Relaxed structures: P-6m2 WN(0001) on Pm-3n Nb3Pt(111)

7 cells of WN(0001) on 1 of Nb3Pt(111), with [41-50] along [10-1]; the film is strained by −3.1% and −3.1% in the plane and +2.4% along its normal. The learned potential PET-MAD placed the film on the substrate, for up to three pairs of terminations. DFT then relaxed up to 6 Å on each side of the interface, with the rest of the substrate held and the rest of the film rigid, and the same atoms of each slab alone.

The interface (28 N, 24 Nb, 8 Pt and 28 W atoms), relaxed in r2SCAN+rVV10:
88
Lattice="7.2961 0 0 -3.648 6.3186 0 0 0 35.84" pbc="T T F"
Nb 1.712 0.264 6.57
Nb 6.216 1.357 6.572
Nb 3.013 4.706 6.568
Pt 3.644 2.106 7.176
Nb 0.807 2.616 7.811
Nb -1.799 4.307 7.813
Nb 0.985 5.72 7.805
Pt 0.003 0.003 8.809
Nb 2.764 0.491 9.314
Nb 5.481 2.147 9.316
Nb 2.691 3.681 9.316
Pt -0.002 4.213 10.1
Nb 5.438 0.004 10.84
Nb 0.93 1.607 10.839
Nb 4.572 4.71 10.844
Pt 3.648 2.106 11.553
Nb -0.919 2.615 12.312
Nb 1.845 4.216 12.312
Nb -0.928 5.81 12.311
Pt 7.292 0 13.063
Nb 4.554 0.517 13.799
Nb 1.816 2.116 13.798
Nb 4.571 3.685 13.801
Pt -0.002 4.214 14.515
Nb 1.903 0.019 15.299
Nb 6.322 1.64 15.301
Nb 2.713 4.658 15.301
Pt 3.643 2.106 15.993
Nb 0.892 2.667 16.863
Nb -1.788 4.21 16.863
Nb 0.889 5.761 16.863
Pt -0.003 0.004 17.185
W 2.723 0.57 18.227
W 5.432 2.076 18.227
W 2.777 3.674 18.223
W -0.002 4.211 19.283
W 0.565 1.553 19.435
W -2.588 5.052 19.434
W 2.018 6.033 19.435
N 1.031 3.013 20.929
N -1.556 3.919 20.929
N 0.522 5.708 20.929
N 1.545 0.303 20.972
N 6.26 1.188 20.971
N 3.647 2.108 21.026
N 3.136 4.83 20.971
W 3.132 0.614 22.244
W 5.199 2.409 22.243
W 2.61 3.3 22.243
W 0.512 1.504 22.31
W 0 4.214 22.273
W -2.603 5.124 22.31
W 2.09 6.013 22.31
N 1.568 0.305 23.731
N 6.248 1.209 23.73
N 3.647 2.108 23.726
N 1.042 3.015 23.724
N -1.56 3.91 23.726
N 3.125 4.809 23.727
N 0.515 5.716 23.725
W 3.127 0.602 25.206
W 0.521 1.505 25.206
W 5.212 2.407 25.206
W 2.606 3.31 25.206
W 0 4.213 25.206
W -2.606 5.115 25.206
W 2.085 6.018 25.206
N 1.564 0.301 26.613
N 6.255 1.204 26.613
N 3.649 2.106 26.613
N 1.043 3.009 26.613
N -1.562 3.912 26.613
N 3.128 4.814 26.613
N 0.522 5.717 26.613
W 3.128 0.603 28.135
W 0.522 1.506 28.135
W 5.213 2.409 28.135
W 2.607 3.311 28.135
W 0.001 4.214 28.135
W -2.605 5.117 28.135
W 2.086 6.019 28.135
N 1.565 0.301 29.306
N 6.255 1.203 29.306
N 3.649 2.106 29.306
N 1.044 3.009 29.306
N -1.562 3.911 29.306
N 3.128 4.814 29.306
N 0.522 5.717 29.306

The strained slab of P-6m2 WN(0001) alone (28 N and 28 W atoms), relaxed in r2SCAN+rVV10:
56
Lattice="7.2961 0 0 -3.648 6.3186 0 0 0 23.04" pbc="T T F"
W 3.114 0.606 6.512
W 0.508 1.509 6.512
W 5.198 2.411 6.512
W 2.592 3.314 6.512
W -0.013 4.216 6.512
W -2.619 5.119 6.512
W 2.071 6.022 6.512
N 1.548 0.306 7.988
N 6.238 1.208 7.988
N 3.633 2.111 7.988
N 1.027 3.014 7.988
N -1.579 3.916 7.988
N 3.111 4.819 7.988
N 0.506 5.722 7.988
W 3.116 0.607 9.433
W 0.51 1.509 9.433
W 5.2 2.412 9.433
W 2.595 3.315 9.433
W -0.011 4.218 9.433
W -2.617 5.12 9.433
W 2.074 6.023 9.433
N 1.549 0.304 10.909
N 6.24 1.207 10.91
N 3.634 2.11 10.909
N 1.028 3.012 10.909
N -1.578 3.915 10.909
N 3.113 4.818 10.909
N 0.507 5.72 10.909
W 3.117 0.604 12.378
W 0.511 1.506 12.378
W 5.201 2.409 12.378
W 2.596 3.311 12.378
W -0.01 4.214 12.378
W -2.616 5.117 12.378
W 2.075 6.019 12.378
N 1.554 0.302 13.785
N 6.244 1.205 13.785
N 3.639 2.108 13.785
N 1.033 3.01 13.785
N -1.573 3.913 13.785
N 3.118 4.816 13.785
N 0.512 5.718 13.785
W 3.118 0.605 15.307
W 0.512 1.507 15.307
W 5.202 2.41 15.307
W 2.597 3.313 15.307
W -0.009 4.215 15.307
W -2.615 5.118 15.307
W 2.075 6.021 15.307
N 1.554 0.302 16.478
N 6.245 1.205 16.478
N 3.639 2.107 16.478
N 1.033 3.01 16.478
N -1.572 3.913 16.478
N 3.118 4.816 16.478
N 0.512 5.718 16.478

The interface (28 N, 24 Nb, 8 Pt and 28 W atoms), relaxed in r2SCAN+rVV10:
88
Lattice="7.2961 0 0 -3.648 6.3186 0 0 0 35.84" pbc="T T F"
Pt -0.008 4.213 6.614
Nb 1.774 0.172 7.093
Nb 6.261 1.465 7.09
Nb 2.901 4.696 7.091
Pt 3.646 2.106 7.816
Nb 0.853 2.54 8.468
Nb -1.884 4.309 8.47
Nb 1.023 5.793 8.464
Pt 0.001 0.004 9.35
Nb 2.767 0.495 9.945
Nb 5.478 2.151 9.945
Nb 2.691 3.678 9.947
Pt -0.001 4.212 10.683
Nb 5.452 0.004 11.451
Nb 0.923 1.592 11.452
Nb 4.564 4.722 11.455
Pt 3.648 2.106 12.16
Nb -0.926 2.596 12.921
Nb 1.855 4.215 12.917
Nb -0.935 5.818 12.914
Pt 3.648 6.316 13.684
Nb 4.549 0.559 14.428
Nb 1.863 2.095 14.428
Nb 4.534 3.656 14.427
Pt -0.002 4.21 14.953
Nb 1.759 0.05 16.015
Nb 6.368 1.492 16.017
Nb 2.815 4.765 16.018
Pt 3.648 2.106 16.797
Nb 0.999 2.793 17.13
Nb -1.722 4.049 17.136
Nb 0.719 5.783 17.136
W 3.647 6.316 18.165
W 4.762 0.962 19.305
W 2.098 1.709 19.304
W -0.517 2.655 19.321
W 4.079 3.643 19.304
W 1.603 4.541 19.322
W -1.088 5.435 19.324
N 3.645 2.104 20.845
N 1.042 2.981 20.777
N -1.589 3.921 20.776
N 0.541 5.729 20.776
N 1.57 0.307 20.899
N 6.24 1.207 20.9
N 3.126 4.8 20.899
W 4.682 0.897 22.235
W 2.082 1.807 22.235
W -0.533 2.713 22.23
W 4.168 3.605 22.235
W 1.558 4.5 22.229
W -1.036 5.418 22.23
W 3.644 6.316 22.196
N 1.565 0.298 23.687
N 6.246 1.207 23.687
N 3.644 2.102 23.685
N 1.032 3.008 23.682
N -1.565 3.912 23.682
N 3.119 4.804 23.688
N 0.518 5.708 23.682
W 4.684 0.899 25.161
W 2.078 1.802 25.161
W -0.528 2.705 25.161
W 4.163 3.607 25.161
W 1.557 4.51 25.161
W -1.049 5.413 25.161
W 3.642 6.315 25.161
N 1.557 0.297 26.569
N 6.247 1.2 26.569
N 3.642 2.102 26.569
N 1.036 3.005 26.569
N -1.57 3.908 26.569
N 3.121 4.81 26.569
N 0.515 5.713 26.569
W 4.685 0.899 28.09
W 2.079 1.802 28.09
W -0.526 2.705 28.09
W 4.164 3.607 28.09
W 1.558 4.51 28.09
W -1.047 5.413 28.09
W 3.643 6.315 28.09
N 1.557 0.297 29.261
N 6.247 1.199 29.261
N 3.642 2.102 29.261
N 1.036 3.005 29.261
N -1.57 3.907 29.261
N 3.12 4.81 29.261
N 0.515 5.712 29.261

The interface (28 N, 24 Nb, 8 Pt and 28 W atoms), relaxed in r2SCAN+rVV10:
88
Lattice="7.2961 0 0 -3.648 6.3186 0 0 0 35.84" pbc="T T F"
Pt -0.008 4.213 6.772
Nb 6.261 1.465 7.248
Nb 2.901 4.696 7.249
Nb 1.774 0.172 7.251
Pt 3.646 2.106 7.974
Nb 0.853 2.54 8.626
Nb -1.884 4.309 8.627
Nb 1.023 5.793 8.622
Pt 0.001 0.004 9.508
Nb 2.767 0.495 10.103
Nb 5.478 2.151 10.103
Nb 2.691 3.678 10.105
Pt -0.001 4.212 10.841
Nb 5.452 0.004 11.61
Nb 0.923 1.592 11.61
Nb 4.564 4.722 11.613
Pt 3.648 2.106 12.318
Nb -0.913 2.627 13.111
Nb 1.831 4.216 13.115
Nb -0.914 5.794 13.111
Pt 0.003 0.005 13.76
Nb 4.608 0.488 14.567
Nb 1.774 2.088 14.566
Nb 4.569 3.741 14.567
Pt -0.003 4.21 15.333
Nb -0.849 1.484 16.081
Nb 2.786 4.835 16.077
Nb -1.935 6.314 16.072
Pt 3.654 2.103 16.533
Nb 1.134 2.848 17.521
Nb -1.749 3.915 17.522
Nb 0.613 5.877 17.522
N -0.002 4.213 18.929
N 3.15 0.589 19.095
N 0.526 1.522 19.069
N 5.209 2.436 19.095
N 2.581 3.296 19.096
N -2.597 5.101 19.07
N 2.066 6.016 19.07
W 1.564 0.293 20.322
W 6.258 1.211 20.323
W 3.646 2.107 20.345
W 3.116 4.817 20.325
W 1.041 3.009 20.399
W -1.566 3.912 20.399
W 0.52 5.718 20.399
N 3.116 0.602 21.802
N 0.518 1.501 21.798
N 5.214 2.402 21.806
N 2.608 3.318 21.807
N -0.001 4.214 21.815
N -2.61 5.12 21.798
N 2.088 6.02 21.796
W 1.557 0.296 23.276
W 6.257 1.196 23.278
W 3.646 2.1 23.285
W 1.04 3 23.31
W -1.571 3.911 23.31
W 3.127 4.818 23.281
W 0.522 5.716 23.312
N 3.126 0.6 24.767
N 0.521 1.502 24.767
N 5.211 2.405 24.767
N 2.605 3.308 24.767
N -0.001 4.21 24.767
N -2.606 5.113 24.767
N 2.084 6.016 24.767
W 1.566 0.299 26.246
W 6.257 1.202 26.246
W 3.651 2.105 26.246
W 1.045 3.007 26.246
W -1.56 3.91 26.246
W 3.13 4.813 26.246
W 0.524 5.715 26.246
N 3.129 0.599 27.667
N 0.523 1.502 27.667
N 5.214 2.405 27.667
N 2.608 3.307 27.667
N 0.002 4.21 27.667
N -2.603 5.113 27.667
N 2.087 6.015 27.667
W 1.567 0.296 29.123
W 6.258 1.199 29.123
W 3.652 2.102 29.123
W 1.046 3.004 29.123
W -1.559 3.907 29.123
W 3.131 4.809 29.123
W 0.525 5.712 29.123

The strained slab of P-6m2 WN(0001) alone (28 N and 28 W atoms), relaxed in r2SCAN+rVV10:
56
Lattice="7.2961 0 0 -3.648 6.3186 0 0 0 23.04" pbc="T T F"
N 3.125 0.598 6.546
N 0.52 1.5 6.546
N 5.21 2.403 6.546
N 2.604 3.306 6.546
N -0.001 4.208 6.545
N -2.607 5.111 6.546
N 2.083 6.013 6.546
W 1.563 0.298 7.715
W 6.253 1.201 7.714
W 3.647 2.103 7.714
W 1.042 3.006 7.714
W -1.564 3.909 7.714
W 3.126 4.811 7.714
W 0.521 5.714 7.714
N 3.125 0.601 9.237
N 0.519 1.504 9.237
N 5.209 2.406 9.236
N 2.603 3.309 9.236
N -0.002 4.212 9.236
N -2.608 5.114 9.237
N 2.082 6.017 9.237
W 1.559 0.301 10.655
W 6.249 1.203 10.655
W 3.644 2.106 10.655
W 1.038 3.009 10.655
W -1.568 3.911 10.655
W 3.122 4.814 10.655
W 0.517 5.716 10.655
N 3.128 0.6 12.122
N 0.522 1.503 12.122
N 5.213 2.405 12.122
N 2.607 3.308 12.122
N 0.001 4.211 12.122
N -2.604 5.113 12.122
N 2.086 6.016 12.122
W 1.568 0.3 13.602
W 6.258 1.203 13.602
W 3.653 2.105 13.602
W 1.047 3.008 13.602
W -1.559 3.911 13.602
W 3.132 4.813 13.602
W 0.526 5.716 13.602
N 3.131 0.6 15.022
N 0.525 1.503 15.022
N 5.216 2.405 15.022
N 2.61 3.308 15.022
N 0.004 4.21 15.022
N -2.602 5.113 15.022
N 2.089 6.016 15.022
W 1.569 0.297 16.478
W 6.26 1.199 16.478
W 3.654 2.102 16.478
W 1.048 3.005 16.478
W -1.558 3.907 16.478
W 3.133 4.81 16.478
W 0.527 5.713 16.478
